Relaxed structures: I4/mmm In(101) on P42/mnm TaO2(100)

3 cells of In(101) on 2 of TaO2(100), with [13-1] along [001]; the film is strained by −0.3% and −0.9% in the plane and +1.2% along its normal. The learned potential PET-MAD placed the film on the substrate, for up to three pairs of terminations. DFT then relaxed up to 6 Å on each side of the interface, with the rest of the substrate held and the rest of the film rigid, and the same atoms of each slab alone.

The interface (In15O20Ta10), relaxed in r2SCAN+rVV10:
45
Lattice="-5.7068 0 0 -2.8534 -4.948 0 0 0 40.32" pbc="T T F"
O -7.13 -4.563 7.402
O -4.277 -4.563 7.402
Ta -5.702 -0.053 8.638
Ta -2.848 -0.053 8.638
O -4.277 -1.332 9.331
O -1.424 -1.332 9.331
O -5.711 -3.665 9.988
O -2.858 -3.665 9.988
Ta -7.134 -2.494 11.014
Ta -4.281 -2.494 11.014
O -5.711 -1.332 11.984
O -2.858 -1.332 11.984
O -7.136 -3.845 12.435
O -4.283 -3.845 12.435
Ta -2.853 0 13.48
Ta 0 0 13.48
O -1.382 -1.155 14.486
O -4.332 -1.111 14.509
O -2.875 -3.659 14.946
O -5.706 -3.607 15.014
Ta -1.541 -2.466 15.938
Ta -4.175 -2.441 15.929
O -5.738 -1.323 16.937
O -2.838 -1.263 17.026
O -7.098 -3.675 17.6
O -4.347 -3.557 17.593
Ta -2.917 -4.914 18.236
Ta -5.627 -4.876 18.382
O -4.311 -0.622 19.441
O -1.366 -0.186 19.726
In -4.314 -1.452 21.743
In -7.166 -3.08 21.999
In -4.293 -4.756 22.088
In -6.443 -1.655 24.845
In -3.616 -0.028 24.777
In -3.617 -3.287 24.883
In -8.317 -4.761 27.598
In -5.464 -3.112 27.598
In -2.61 -1.462 27.598
In -4.523 -4.75 30.265
In -7.376 -3.101 30.265
In -4.523 -1.451 30.265
In -6.433 -4.731 32.988
In -3.58 -3.082 32.988
In -6.433 -1.432 32.988

The strained slab of I4/mmm In(101) alone (In15), relaxed in r2SCAN+rVV10:
15
Lattice="-5.7068 0 0 -2.8534 -4.948 0 0 0 24" pbc="T T F"
In -4.557 -4.825 6.415
In -7.411 -3.175 6.415
In -4.557 -1.526 6.415
In -6.444 -4.867 9.227
In -3.591 -3.218 9.227
In -6.444 -1.568 9.227
In -8.389 -4.791 11.981
In -5.535 -3.142 11.981
In -2.682 -1.492 11.981
In -4.595 -4.78 14.648
In -7.448 -3.131 14.648
In -4.595 -1.481 14.648
In -6.505 -4.761 17.371
In -3.652 -3.112 17.371
In -6.505 -1.462 17.371
